Relaxed structures: amorphous Co73P19Ta8

A learned potential made each cell by melting and quenching, and DFT then relaxed it at 0 K.

A cell of the glass, with its volume free (Co73P19Ta8), relaxed in r2SCAN:
100
Lattice="10.4488 0 0 0 10.4488 0 0 0 10.4488" pbc="T T T"
P 5.701 10.31 0.006
P 1.857 9.018 0.056
Co 2.112 0.876 0.188
Co 10.271 4.517 0.237
Co 10.34 9.936 0.334
Co 4.827 8.278 0.439
Ta 3.298 5.237 0.487
Co 7.959 2.927 0.562
Co 4.06 2.627 0.777
Co 5.912 4.714 0.784
P 8.609 8.673 0.835
Co 9.542 6.768 1.007
Co 6.865 6.932 1.324
P 1.089 5.992 1.516
Co 2.587 7.62 1.547
Co 4.22 0.086 1.582
Co 8.15 4.998 1.61
Co 6.461 1.252 1.748
Co 1.729 3.504 1.72
Co 8.998 1.177 1.873
P 10.011 3.067 1.941
Co 6.817 9.255 1.947
Co 4.733 6.568 2.115
P 2.686 1.541 2.222
Co 1.62 9.731 2.248
P 6.302 3.322 2.419
Co 4.346 4.25 2.645
P 4.376 8.72 2.672
Co 9.591 9.491 2.726
Co 10.203 5.049 2.913
Co 0.71 1.475 3.094
Co 4.608 1.941 3.177
Co 2.435 5.655 3.175
Co 0.641 7.561 3.167
Co 8.331 3.327 3.335
Ta 8.489 7.201 3.278
P 7.662 0.291 3.395
Co 6.6 5.303 3.538
Co 5.996 7.712 3.929
Co 5.563 10.21 4.012
Co 2.98 0.205 4.11
Ta 2.596 3.241 4.243
P 4.511 5.86 4.168
Co 6.623 2.092 4.371
Ta 2.755 7.901 4.485
Co 0.647 9.798 4.457
Co 9.302 1.202 4.582
P 8.659 5.066 4.662
Co 10.324 3.358 4.791
Co 0.678 5.857 4.934
Co 8.227 9.2 4.858
Co 5.058 3.942 5.197
Co 4.551 1.528 5.432
Co 1.298 1.463 5.604
Co 2.986 5.521 5.769
Co 7.713 6.885 5.792
Ta 10.19 7.957 5.898
P 6.31 8.788 5.87
Co 8.034 3.141 6.006
Co 7.193 0.622 6.052
Co 5.183 6.754 6.093
Co 4.361 9.644 6.198
P 1.259 4.191 6.27
Co 1.896 9.562 6.403
Co 9.906 10.428 6.549
Co 9.45 5.164 6.682
P 3.119 0.948 6.904
Co 10.032 2.368 7.023
Co 3.136 3.177 6.965
Co 3.065 7.626 7.101
P 4.59 4.9 7.151
Ta 5.888 2.502 7.289
Co 1.042 6.429 7.387
Co 7.965 9.119 7.412
Co 6.741 5.104 7.457
Co 5.338 8.209 8.034
Co 8.164 1.391 8.079
P 7.401 7.135 8.068
Co 6.028 0.043 8.241
Co 1.26 0.959 8.197
Co 0.717 3.974 8.321
Co 2.825 5.342 8.399
Co 0.967 8.727 8.383
Co 8.741 3.691 8.561
P 9.646 10.179 8.699
P 9.869 5.734 8.835
Ta 3.52 9.807 8.83
Co 3.835 1.73 8.95
Co 4.661 3.968 9.125
Co 9.318 7.886 9.226
P 6.803 3.978 9.392
Co 3.213 7.452 9.438
Co 5.373 6.336 9.519
Co 2.259 3.214 9.719
Co 7.862 5.862 9.775
Co 6.971 8.537 9.795
Co 6.038 1.962 9.857
Co 1.082 6.705 9.903
Ta 10.207 1.969 10.012
Co 7.977 0.323 10.254

A cell of the glass, with its volume free (Co73P19Ta8), relaxed in r2SCAN:
100
Lattice="10.4427 0 0 0 10.4427 0 0 0 10.4427" pbc="T T T"
P 2.514 2.637 0.008
Ta 3.529 0.136 0.066
Co 1.681 4.843 0.447
Co 0.42 2.631 0.54
P 3.605 6.008 0.562
Co 1.786 7.569 0.643
Co 4.533 2.353 0.719
Co 5.877 4.473 0.682
Ta 0.726 10.147 0.685
Co 8.468 1.779 0.804
P 7.927 3.9 0.826
Co 9.837 4.877 1.133
Ta 9.375 7.494 1.051
Co 5.502 6.686 1.539
P 5.053 8.933 1.672
Co 6.635 0.057 1.794
Co 2.334 1.669 2.04
Co 7.634 5.724 2.15
P 1.148 6.056 2.13
Co 9.087 9.856 2.096
Co 7.207 8.206 2.206
Ta 3.654 4.162 2.296
Co 2.972 9.466 2.279
Co 6.308 2.722 2.398
Co 4.623 0.983 2.56
Co 10.277 1.5 2.59
Co 0.902 3.737 2.716
Co 8.794 3.465 2.848
Co 0.777 8.206 2.823
P 8.037 1.279 2.966
Ta 3.626 7.169 3.244
P 1.383 0.079 3.252
Co 9.802 6.001 3.382
Co 5.7 5.17 3.529
P 9.129 8.165 3.594
Co 5.249 9.242 3.885
Co 1.897 5.585 4.081
Co 4.584 2.87 4.247
P 7.99 4.994 4.227
Co 7.284 7.154 4.311
Co 7.716 9.718 4.266
Co 6.198 1.031 4.427
P 2.39 3.455 4.491
Co 10.166 9.994 4.477
Ta 3.43 0.669 4.745
Co 0.964 1.862 4.696
Co 6.867 3.287 4.688
Co 2.185 8.905 4.718
Co 8.916 1.833 4.855
Co 10.234 4.035 4.969
Co 0.561 7.229 5.122
Co 4.071 5.038 5.165
Co 5.139 7.161 5.339
Co 9.087 6.043 5.768
Co 6.594 5.429 6.048
Co 2.775 7.008 6.033
P 6.312 9.282 5.958
Co 4.076 9.128 6.255
P 7.328 1.811 6.393
Co 1.796 4.835 6.412
Co 8.269 8.207 6.392
P 0.047 9.02 6.363
Co 2.65 2.387 6.499
Co 8.878 0.134 6.56
Co 1.366 0.212 6.554
Co 5.378 3.29 6.618
Co 8.217 3.776 6.734
Co 5.478 0.749 6.832
Ta 10.377 2.257 7.053
Co 10.22 4.793 7.412
Co 4.667 5.693 7.377
P 3.281 0.404 7.504
Co 0.049 7.192 7.464
P 3.4 4.007 7.654
Co 6.311 7.633 7.669
Co 8.199 6.019 7.88
P 4.042 7.712 8.015
Co 7.281 9.842 8.144
Co 10.245 9.895 8.447
Co 7.755 1.805 8.545
Co 6.578 4.489 8.465
Co 4.885 9.639 8.601
Co 4.083 2.01 8.675
Co 1.385 3.675 8.737
Ta 2.202 6.183 8.698
Co 2.285 9.086 8.674
Co 1.603 1.145 8.961
Co 8.586 7.982 9.017
Co 9.233 3.66 9.326
P 9.793 1.374 9.47
Co 10.215 5.887 9.513
Co 5.454 6.323 9.547
P 0.438 8.075 9.467
P 5.904 2.763 9.573
Co 3.869 4.264 9.729
Co 6.158 0.632 10.035
Co 7.723 5.947 10.187
Co 6.517 8.501 10.245
Co 8.372 10.037 10.234
Co 3.974 8.081 10.37

A cell of the glass, with its volume free (Co73P19Ta8), relaxed in r2SCAN:
100
Lattice="10.433 0 0 0 10.433 0 0 0 10.433" pbc="T T T"
Co 6.19 5.163 0.155
P 7.495 7.216 0.5
Co 1.163 9.012 0.65
Co 0.18 3.701 0.75
Co 8.86 5.385 0.743
Co 6.722 9.302 0.657
Co 2.607 0.473 0.813
Co 5.011 0.457 0.773
P 4.076 5.275 0.832
Co 3.759 2.897 1.15
Co 0.554 6.303 1.073
Co 2.738 6.931 1.147
Co 9.151 9.593 1.305
Co 7.535 1.275 1.629
P 9.664 1.721 1.641
Co 5.206 7.416 1.608
P 6.776 3.647 1.659
Co 1.592 2.335 1.93
Co 2.32 4.687 2.223
Co 7.253 5.878 2.38
Co 8.689 3.485 2.548
Co 0.642 0.193 2.605
P 3.795 0.992 2.595
Co 5.042 4.596 2.597
P 0.346 8.423 2.575
Ta 3.039 8.918 2.643
Co 7.428 8.376 2.671
Co 5.588 2.19 2.78
Co 9.35 6.843 2.946
Co 5.509 9.972 2.886
Co 0.138 4.734 3.03
Co 1.449 6.673 3.372
Co 3.763 6.396 3.454
Co 3.264 3.004 3.616
Co 9.126 1.346 3.723
P 7.09 0.795 3.762
P 5.379 7.969 3.765
Co 2.48 0.603 4.215
Co 0.879 2.437 4.181
P 6.454 5.151 4.265
Co 9.207 9.157 4.265
Co 8.721 5.054 4.504
Co 1.335 8.889 4.561
Co 7.291 2.929 4.681
Co 7.468 7.113 4.729
P 0.252 0.385 4.98
Co 6.683 9.419 4.967
Ta 4.934 1.259 5.128
P 9.494 3.165 5.135
Co 4.797 3.986 5.069
Ta 1.728 4.682 5.125
Co 4.058 9.236 5.102
Co 10.317 6.755 5.289
Co 2.628 7.05 5.442
Co 5.02 6.627 5.542
Co 2.671 2.338 5.846
Ta 8.169 0.766 6.147
P 8.592 8.191 6.288
Co 7.062 5.141 6.38
Co 1.961 10.303 6.444
P 6.302 2.979 6.558
Co 0.221 1.929 6.662
Co 9.995 4.884 6.867
P 1.397 8.251 6.856
Co 10.029 9.746 6.944
P 5.902 9.89 6.903
Co 3.769 5.153 6.968
Co 6.554 7.784 7.024
Co 3.997 0.394 7.314
Co 8.415 3.095 7.287
Co 4.296 2.806 7.385
Co 1.674 6.108 7.494
Ta 3.823 8.153 7.606
Co 1.962 3.869 7.8
Co 10.016 7.343 7.774
P 2.081 1.564 7.921
P 5.554 6.028 7.942
Co 6.438 1.345 8.016
Co 9.031 1.043 8.539
Co 6.333 3.964 8.48
Ta 8.03 5.933 8.651
Ta 7.927 9.092 8.715
Co 10.426 3.021 8.778
Co 2.163 10.011 8.997
Co 5.352 9.775 9.064
Co 10.428 5.341 9.226
P 10.342 9.601 9.222
Co 3.773 6.341 9.305
Co 4.005 1.41 9.387
Co 4.075 3.931 9.358
Co 1.597 7.453 9.4
Co 5.878 7.533 9.518
Co 2.065 2.548 9.919
P 7.219 0.731 9.982
Ta 8.32 3.143 10.05
Co 2.045 4.927 10.159
Co 9.583 7.659 10.197
Co 0.367 0.998 10.422
Co 5.877 2.52 10.397
Co 3.705 8.735 10.367

A cell of the glass, with its volume free (Co73P19Ta8), relaxed in r2SCAN:
100
Lattice="10.4258 0 0 0 10.4258 0 0 0 10.4258" pbc="T T T"
Ta 4.768 8.68 0.126
Co 0.106 7.922 0.159
Co 3.765 2.403 0.275
Co 0.136 3.497 0.257
P 7.335 8.275 0.359
P 1.724 1.821 0.503
Co 7.028 10.423 0.738
Co 6.272 2.671 0.857
Co 0.948 5.717 0.996
Co 8.593 6.569 0.984
Co 0.584 10.139 1.036
P 5.041 0.762 1.074
Co 3.021 0.091 1.402
Co 3.563 6.001 1.352
Co 9.112 0.965 1.504
Co 6.357 5.371 1.562
Co 2.159 3.733 1.821
P 4.421 3.986 1.772
Co 2.044 8.109 1.827
Co 8.872 9.03 1.862
P 8.005 2.982 2.162
Co 9.609 4.551 2.249
Co 10.401 7.231 2.541
P 4.381 7.703 2.506
Co 6.671 7.672 2.465
Co 5.114 9.74 2.648
Co 3.994 1.889 2.735
Co 6.945 1.059 2.988
Ta 1.325 1.582 2.957
P 8.111 6.068 3.079
Co 6.028 3.484 3.221
P 1.302 5.432 3.236
Co 0.256 9.614 3.324
Co 5.135 5.789 3.53
Co 9.254 1.87 3.627
P 6.954 9.353 3.839
Co 2.882 6.856 3.862
Ta 2.881 9.665 3.882
Ta 3.268 4.043 4.143
Co 8.701 8.049 4.132
Co 0.415 3.622 4.321
Co 8.228 4.059 4.301
Co 9.849 5.847 4.534
P 4.969 2.09 4.633
Co 5.054 8.16 4.677
Co 0.826 7.68 4.863
Co 8.411 0.159 5.032
Co 2.93 1.568 5.085
Co 5.69 0.106 5.156
Co 0.485 0.908 5.159
Co 7.082 2.134 5.229
Ta 6.91 6.185 5.324
P 9.971 9.231 5.533
Co 5.59 4.036 5.58
Co 1.689 5.477 5.656
Co 4.221 5.967 5.718
Co 9.333 2.469 5.93
P 2.861 7.803 6.004
Co 7.16 8.775 6.112
Co 1.253 2.998 6.379
Co 9.079 7.15 6.392
Co 3.756 9.912 6.363
P 7.653 3.846 6.537
Co 9.932 4.785 6.633
Co 1.374 9.476 6.561
Co 3.447 3.842 6.704
Co 4.935 1.606 6.907
P 2.158 1.044 7.044
Co 5.07 7.752 7.153
Ta 7.563 0.889 7.452
Co 10.266 0.997 7.528
Co 9.189 9.325 7.546
P 7.171 7.221 7.633
Co 5.483 5.299 7.744
Co 3.063 6.099 7.737
Ta 0.716 7.253 7.692
P 1.387 4.636 7.88
Co 8.086 5.319 7.999
P 5.107 9.918 8.015
Co 3.026 8.541 8.251
Co 9.386 3.139 8.385
Co 6.644 3.214 8.413
Co 4.328 3.038 8.602
Co 1.826 2.523 8.765
Co 6.903 9.082 8.76
Co 3.309 0.512 8.911
Co 0.837 9.681 8.867
Co 8.899 7.443 9.044
Co 5.715 1.117 9.366
Co 10.305 5.445 9.361
P 4.327 6.414 9.489
Co 6.565 6.556 9.687
Co 10.334 1.325 9.785
Co 2.571 4.576 9.83
Co 8.077 1.791 9.867
Co 2.193 7.013 9.916
Co 9.019 9.845 9.897
Co 5.163 4.516 10.137
Ta 8.049 4.387 10.302
P 2.313 9.191 10.295
